Relaxed surfaces of Ta3Ge (P42/n)

Miller indices refer to the conventional cell with roughly a = 10.3 Å, c = 5.3 Å. A slab's termination, or an adsorbate's site, needn't be the most stable one. Unless it was free, the lattice is the bulk crystal's, which may come from another functional.

A (110) slab (16 Ge and 48 Ta atoms), relaxed in r2SCAN:
64
Lattice="5.2486 0 0 0 14.502 0 0 0 27.9593" pbc="T T F"
Ge 0.286 5.532 7.648
Ge 4.963 12.783 7.648
Ta 4.099 3.374 7.792
Ta 1.15 10.625 7.792
Ta 2.87 5.888 7.883
Ta 2.378 13.139 7.883
Ta 0.078 0.856 8.219
Ge 2.678 1.232 8.217
Ta 5.171 8.107 8.219
Ge 2.571 8.483 8.217
Ta 1.476 3.51 9.001
Ta 3.773 10.761 9.001
Ta 1.45 6.489 10.125
Ta 3.798 13.74 10.125
Ta 4.192 4.963 10.214
Ta 1.056 12.214 10.214
Ta 4.058 2.237 10.455
Ta 1.191 9.488 10.455
Ta 1.382 0.739 10.578
Ta 3.867 7.99 10.578
Ta 1.493 3.735 11.73
Ta 3.756 10.986 11.73
Ge 2.834 5.988 12.263
Ge 2.414 13.239 12.263
Ge 0.162 1.699 12.731
Ta 0.189 6.325 12.742
Ge 5.087 8.95 12.731
Ta 5.059 13.576 12.742
Ta 2.772 1.217 13.053
Ta 2.477 8.468 13.053
Ta 4.02 3.818 13.249
Ta 1.229 11.069 13.249
Ta 1.229 3.433 14.711
Ta 4.02 10.684 14.711
Ta 2.477 6.034 14.906
Ta 2.772 13.285 14.906
Ta 5.059 0.926 15.217
Ge 5.087 5.552 15.228
Ta 0.189 8.177 15.217
Ge 0.162 12.803 15.228
Ge 2.414 1.263 15.696
Ge 2.834 8.514 15.696
Ta 3.756 3.516 16.23
Ta 1.493 10.767 16.23
Ta 3.867 6.512 17.381
Ta 1.382 13.763 17.381
Ta 1.191 5.014 17.504
Ta 4.058 12.265 17.504
Ta 1.056 2.288 17.745
Ta 4.192 9.539 17.745
Ta 3.798 0.762 17.834
Ta 1.45 8.013 17.834
Ta 3.773 3.741 18.959
Ta 1.476 10.992 18.959
Ge 2.571 6.019 19.742
Ta 5.171 6.395 19.74
Ge 2.678 13.27 19.742
Ta 0.078 13.646 19.74
Ta 2.378 1.363 20.077
Ta 2.87 8.614 20.077
Ta 1.15 3.877 20.167
Ta 4.099 11.128 20.167
Ge 4.963 1.719 20.312
Ge 0.286 8.97 20.312

A (120) slab (24 Ge and 72 Ta atoms), relaxed in r2SCAN with the first 46 atoms held:
96
Lattice="5.2486 0 0 0 22.9297 0 0 0 29.2575" pbc="T T F"
Ta 3.763 9.082 11.706
Ge 2.801 16.102 11.746
Ta 2.782 0.142 12.036
Ta 4.11 2.923 12.246
Ta 0.157 15.751 12.194
Ta 1.233 7.619 12.276
Ge 5.072 13.168 12.285
Ge 0.176 0.59 12.387
Ta 4.016 6.138 12.395
Ta 1.138 10.835 12.426
Ta 5.091 20.937 12.477
Ta 2.467 13.616 12.636
Ge 2.448 20.585 12.926
Ta 1.486 4.676 12.966
Ta 3.857 18.403 13.076
Ta 3.857 11.405 13.888
Ta 1.486 2.203 13.999
Ge 2.448 9.223 14.039
Ta 2.467 16.192 14.329
Ta 5.091 8.872 14.487
Ta 1.138 18.974 14.539
Ta 4.016 0.741 14.569
Ge 0.176 6.289 14.577
Ta 4.11 3.956 14.719
Ge 5.072 16.641 14.68
Ta 1.233 22.189 14.688
Ta 0.157 14.058 14.77
Ta 2.782 6.737 14.929
Ge 2.801 13.707 15.219
Ta 3.763 20.727 15.258
Ta 1.391 11.524 15.369
Ta 1.391 4.526 16.181
Ge 2.801 2.344 16.332
Ta 3.763 18.254 16.292
Ta 2.782 9.313 16.622
Ta 0.157 1.993 16.78
Ta 4.11 12.095 16.832
Ta 1.233 16.791 16.862
Ge 5.072 22.34 16.87
Ge 0.176 9.762 16.973
Ta 4.016 15.31 16.981
Ta 1.138 20.007 17.011
Ta 5.091 7.179 17.063
Ta 2.467 22.788 17.222
Ge 2.448 6.828 17.512
Ta 1.486 13.848 17.551
Ge 0.162 14.324 7.616
Ta 2.759 13.867 7.723
Ta 3.796 16.4 7.871
Ge 2.321 11.318 7.995
Ta 4.989 11.759 8.107
Ta 3.772 9.333 8.805
Ta 1.725 18.43 8.808
Ge 2.48 0.154 9.303
Ta 1.415 15.946 9.448
Ta 4.064 2.21 9.664
Ge 5.169 20.059 9.833
Ge 5.178 7.434 9.875
Ta 1.148 9.823 9.908
Ta 2.533 7.079 9.98
Ta 3.99 14.474 10.012
Ta 5.155 22.646 9.987
Ta 1.192 12.987 10.085
Ta 4.109 17.643 10.106
Ge 2.826 4.484 10.31
Ta 2.565 20.598 10.304
Ta 0.191 4.876 10.372
Ta 3.684 11.572 10.642
Ta 1.427 2.34 10.837
Ta 1.36 18.322 11.594
Ta 3.864 4.661 17.619
Ta 3.825 20.59 18.425
Ta 1.555 11.348 18.625
Ta 2.457 2.368 18.944
Ta 5.053 18.045 18.892
Ge 2.421 18.443 18.941
Ta 1.137 5.255 19.124
Ge 5.077 2.922 19.186
Ta 4.049 9.947 19.172
Ta 1.235 8.436 19.254
Ta 2.716 15.846 19.279
Ta 0.085 0.365 19.399
Ta 4.105 13.096 19.353
Ge 0.071 15.486 19.382
Ta 1.145 20.711 19.554
Ta 3.791 6.997 19.831
Ge 2.758 22.735 19.977
Ta 1.476 13.587 20.457
Ta 3.715 4.55 20.709
Ta 0.254 11.138 21.16
Ta 3.785 1.936 21.317
Ta 1.196 3.341 21.33
Ge 2.923 11.599 21.267
Ta 1.427 6.336 21.436
Ta 2.516 9.041 21.512
Ge 5.126 8.553 21.664

A (100) slab (8 Ge and 24 Ta atoms), relaxed in r2SCAN with the first 13 atoms held:
32
Lattice="5.2486 0 0 0 10.2545 0 0 0 24.6388" pbc="T T F"
Ta 1.391 9.87 10.393
Ge 2.448 2.269 10.554
Ta 4.016 5.763 10.644
Ta 1.233 4.492 11.413
Ge 2.801 7.986 11.504
Ta 3.857 0.384 11.664
Ta 0.157 7.872 12.062
Ta 3.763 3.438 12.577
Ta 1.138 1.549 12.718
Ge 5.072 5.602 13.298
Ta 2.467 6.16 13.411
Ta 2.467 9.222 13.774
Ge 5.072 9.78 13.887
Ta 1.792 8.809 7.805
Ge 0.077 0.581 7.887
Ta 3.904 6.567 7.906
Ta 2.713 0.942 8.353
Ge 0.266 4.599 8.593
Ta 2.872 4.151 8.861
Ta 4.174 8.711 9.338
Ta 1.469 6.849 9.475
Ta 5.072 2.333 9.914
Ta 1.166 3.504 14.442
Ta 3.752 1.71 14.587
Ta 0.111 7.572 15.16
Ta 3.811 4.664 15.461
Ta 1.197 0.68 15.728
Ge 2.763 7.339 15.901
Ta 3.812 9.838 16.266
Ta 1.181 5.267 16.388
Ge 2.374 2.858 16.92
Ta 5.014 2.671 16.954

A (210) slab (24 Ge and 72 Ta atoms), relaxed in r2SCAN with the first 48 atoms held:
96
Lattice="5.2486 0 0 0 22.9297 0 0 0 30.3434" pbc="T T F"
Ta 1.486 0.818 11.885
Ta 0.157 13.134 12.036
Ta 3.857 5.214 12.129
Ge 0.176 21.49 12.208
Ta 4.016 15.654 12.36
Ta 2.782 20.94 12.356
Ta 1.138 6.726 12.55
Ge 2.801 13.282 12.586
Ge 2.801 2.769 13.172
Ta 1.138 9.324 13.207
Ta 4.016 0.397 13.397
Ta 2.782 18.04 13.401
Ge 0.176 17.49 13.549
Ta 3.857 10.837 13.629
Ta 0.157 2.917 13.722
Ta 1.486 15.233 13.873
Ta 3.763 7.697 14.178
Ta 5.091 20.013 14.329
Ta 1.391 12.093 14.422
Ge 5.072 5.439 14.501
Ta 2.467 4.89 14.649
Ta 1.233 22.533 14.653
Ta 4.11 13.605 14.843
Ge 2.448 20.161 14.879
Ge 2.448 9.648 15.465
Ta 4.11 16.203 15.5
Ta 2.467 1.989 15.694
Ta 1.233 7.276 15.69
Ge 5.072 1.439 15.842
Ta 1.391 17.716 15.922
Ta 5.091 9.796 16.014
Ta 3.763 22.112 16.166
Ta 1.486 14.576 16.471
Ta 0.157 3.962 16.622
Ta 3.857 18.972 16.715
Ge 0.176 12.318 16.794
Ta 4.016 6.482 16.946
Ta 2.782 11.769 16.942
Ta 1.138 20.484 17.136
Ge 2.801 4.11 17.172
Ta 1.138 0.153 17.793
Ge 2.801 16.527 17.758
Ta 2.782 8.868 17.987
Ta 4.016 14.154 17.983
Ge 0.176 8.318 18.135
Ta 3.857 1.665 18.215
Ta 0.157 16.675 18.307
Ta 1.486 6.061 18.459
Ta 0.111 22.147 7.746
Ge 2.744 22.264 7.765
Ta 4.071 1.638 8.048
Ta 1.397 16.007 8.32
Ge 0.27 3.752 8.635
Ta 1.053 18.486 8.794
Ta 2.862 4.049 8.964
Ta 3.886 20.031 9.046
Ta 1.522 1.419 9.227
Ta 3.82 16.978 9.474
Ge 4.982 14.576 9.804
Ta 5.146 6.071 9.94
Ta 1.41 21.245 9.88
Ge 2.54 6.435 10.082
Ta 2.393 14.282 10.202
Ta 4.07 22.732 10.208
Ta 1.149 8.617 10.379
Ta 4.191 2.444 10.885
Ge 2.524 18.815 10.905
Ge 4.979 10.694 11.021
Ta 1.24 16.466 11.138
Ta 1.435 3.931 11.279
Ta 2.366 11.065 11.287
Ta 5.149 18.966 11.418
Ta 3.78 8.345 11.533
Ta 3.783 21.438 18.802
Ta 4.999 10.865 18.884
Ta 1.435 2.924 19.061
Ta 1.233 13.368 19.145
Ta 2.374 18.709 19.064
Ge 4.982 19.095 19.331
Ta 4.182 4.37 19.461
Ge 2.258 10.918 19.719
Ta 1.153 21.167 19.954
Ta 4.05 6.977 20.09
Ta 2.462 15.539 20.104
Ge 2.544 0.413 20.248
Ta 5.149 0.771 20.393
Ta 3.788 12.873 20.402
Ta 1.379 8.427 20.48
Ge 5.113 15.192 20.572
Ta 1.487 5.388 21.111
Ta 4.002 9.524 21.103
Ta 2.853 2.764 21.393
Ge 0.265 3.053 21.733
Ta 4.047 5.141 22.311
Ta 0.168 7.45 22.648
Ge 2.798 7.511 22.557
